Relaxed crystal structures

CoGaAl (Imma), relaxed in r2SCAN:
{"group": "Imma", "cell": {"a": 2.767, "b": 3.975, "c": 31.16}, "sites": [["Co", "4e", 0, 0.25, 0.0321], ["Co", "4e", 0, 0.25, 0.9035], ["Ga", "4e", 0, 0.25, 0.2858], ["Ga", "4e", 0, 0.25, 0.6615], ["Al", "4e", 0, 0.25, 0.4022], ["Al", "4e", 0, 0.25, 0.5324]]}

CoGaAl (F-43m), relaxed in r2SCAN:
{"group": "F-43m", "cell": {"a": 5.601}, "sites": [["Co", "4a", 0, 0, 0], ["Al", "4c", 0.25, 0.25, 0.25], ["Ga", "4d", 0.75, 0.75, 0.75]]}

FeGaAl (Fdd2), no spin, relaxed in r2SCAN:
{"group": "Fdd2", "cell": {"a": 4.572, "b": 8.483, "c": 7.779}, "sites": [["Fe", "8a", 0, 0, 0], ["Ga", "8a", 0, 0, 0.3292], ["Al", "8a", 0, 0, 0.675]]}

CoGaAl (P4mm), relaxed in r2SCAN:
{"group": "P4mm", "cell": {"a": 2.804, "c": 20.385}, "sites": [["Ga", "1a", 0, 0, 0], ["Co", "1b", 0.5, 0.5, 0.0717], ["Al", "1a", 0, 0, 0.1433], ["Co", "1b", 0.5, 0.5, 0.214], ["Al", "1a", 0, 0, 0.2845], ["Co", "1b", 0.5, 0.5, 0.3552], ["Al", "1a", 0, 0, 0.4259], ["Co", "1b", 0.5, 0.5, 0.4975], ["Al", "1a", 0, 0, 0.5674], ["Ga", "1b", 0.5, 0.5, 0.6705], ["Ga", "1a", 0, 0, 0.7811], ["Ga", "1b", 0.5, 0.5, 0.8918]]}

CoGaAl (Cmmm), relaxed in r2SCAN:
{"group": "Cmmm", "cell": {"a": 3.992, "b": 31.08, "c": 2.736}, "sites": [["Ga", "4i", 0, 0.0405, 0], ["Ga", "4j", 0, 0.5858, 0.5], ["Co", "4i", 0, 0.6522, 0], ["Al", "4j", 0, 0.1527, 0.5], ["Co", "4i", 0, 0.2181, 0], ["Al", "4j", 0, 0.7171, 0.5]]}

CoGaAl (Cmcm), relaxed in r2SCAN:
{"group": "Cmcm", "cell": {"a": 2.765, "b": 32.049, "c": 4.051}, "sites": [["Co", "4c", 0, 0.0316, 0.25], ["Al", "4c", 0, 0.4685, 0.25], ["Co", "4c", 0, 0.9042, 0.25], ["Al", "4c", 0, 0.594, 0.25], ["Ga", "4c", 0, 0.3441, 0.25], ["Ga", "4c", 0, 0.2673, 0.25]]}

CoGaAl (P2/m), relaxed in r2SCAN:
{"group": "P2/m", "cell": {"a": 3.994, "b": 2.778, "c": 23.323, "beta": 90.24}, "sites": [["Co", "2m", 0.2405, 0, 0.2155], ["Co", "2m", 0.247, 0, 0.0431], ["Co", "2m", 0.2575, 0, 0.8708], ["Ga", "2m", 0.2508, 0, 0.5326], ["Ga", "2n", 0.2449, 0.5, 0.3021], ["Ga", "2n", 0.2536, 0.5, 0.6279], ["Al", "2n", 0.2428, 0.5, 0.1298], ["Al", "2n", 0.2529, 0.5, 0.9567], ["Al", "2n", 0.2587, 0.5, 0.7829]]}

CoGaAl (Cmmm), relaxed in r2SCAN:
{"group": "Cmmm", "cell": {"a": 3.99, "b": 45.991, "c": 2.776}, "sites": [["Ga", "4i", 0, 0.028, 0], ["Ga", "4j", 0, 0.5583, 0.5], ["Ga", "4j", 0, 0.0967, 0.5], ["Co", "4i", 0, 0.1403, 0], ["Al", "4j", 0, 0.6402, 0.5], ["Co", "4i", 0, 0.6843, 0], ["Al", "4j", 0, 0.1841, 0.5], ["Co", "4i", 0, 0.228, 0], ["Al", "4j", 0, 0.7281, 0.5]]}

CoGaAl (Cmcm), relaxed in r2SCAN:
{"group": "Cmcm", "cell": {"a": 2.779, "b": 93.748, "c": 4.03}, "sites": [["Co", "4c", 0, 0.0108, 0.25], ["Co", "4c", 0, 0.9677, 0.25], ["Co", "4c", 0, 0.0538, 0.25], ["Co", "4c", 0, 0.9246, 0.25], ["Co", "4c", 0, 0.0969, 0.25], ["Co", "4c", 0, 0.8812, 0.25], ["Al", "4c", 0, 0.4892, 0.25], ["Al", "4c", 0, 0.5323, 0.25], ["Al", "4c", 0, 0.4462, 0.25], ["Al", "4c", 0, 0.5753, 0.25], ["Al", "4c", 0, 0.4031, 0.25], ["Al", "4c", 0, 0.6182, 0.25], ["Ga", "4c", 0, 0.3606, 0.25], ["Ga", "4c", 0, 0.3343, 0.25], ["Ga", "4c", 0, 0.178, 0.25], ["Ga", "4c", 0, 0.2046, 0.25], ["Ga", "4c", 0, 0.2829, 0.25], ["Ga", "4c", 0, 0.2563, 0.25]]}

CoGaAl (I4/mmm), relaxed in r2SCAN:
{"group": "I4/mmm", "cell": {"a": 3.976, "c": 11.193}, "sites": [["Co", "4e", 0, 0, 0.1161], ["Ga", "4c", 0, 0.5, 0], ["Al", "4d", 0, 0.5, 0.25]]}

CoAl2 (I4/mmm), relaxed in r2SCAN:
{"group": "I4/mmm", "cell": {"a": 3.971, "c": 11.26}, "sites": [["Co", "4e", 0, 0, 0.1166], ["Al", "4c", 0, 0.5, 0], ["Al", "4d", 0, 0.5, 0.25]]}

CoGaAl (R3m), relaxed in r2SCAN:
{"group": "R3m", "cell": {"a": 3.994, "c": 18.845}, "sites": [["Ga", "3a", 0, 0, 0], ["Co", "3a", 0, 0, 0.129], ["Ga", "3a", 0, 0, 0.2527], ["Co", "3a", 0, 0, 0.3772], ["Al", "3a", 0, 0, 0.5043], ["Al", "3a", 0, 0, 0.7544]]}

CoGaAl (Cmcm), relaxed in r2SCAN:
{"group": "Cmcm", "cell": {"a": 3.985, "b": 31.12, "c": 3.985}, "sites": [["Co", "4c", 0, 0.1582, 0.25], ["Co", "4c", 0, 0.25, 0.25], ["Co", "4c", 0, 0.3418, 0.25], ["Ga", "4c", 0, 0.5303, 0.25], ["Ga", "4c", 0, 0.8878, 0.25], ["Ga", "4c", 0, 0.9688, 0.25], ["Al", "4c", 0, 0.6125, 0.25], ["Al", "4c", 0, 0.7041, 0.25], ["Al", "4c", 0, 0.7957, 0.25]]}
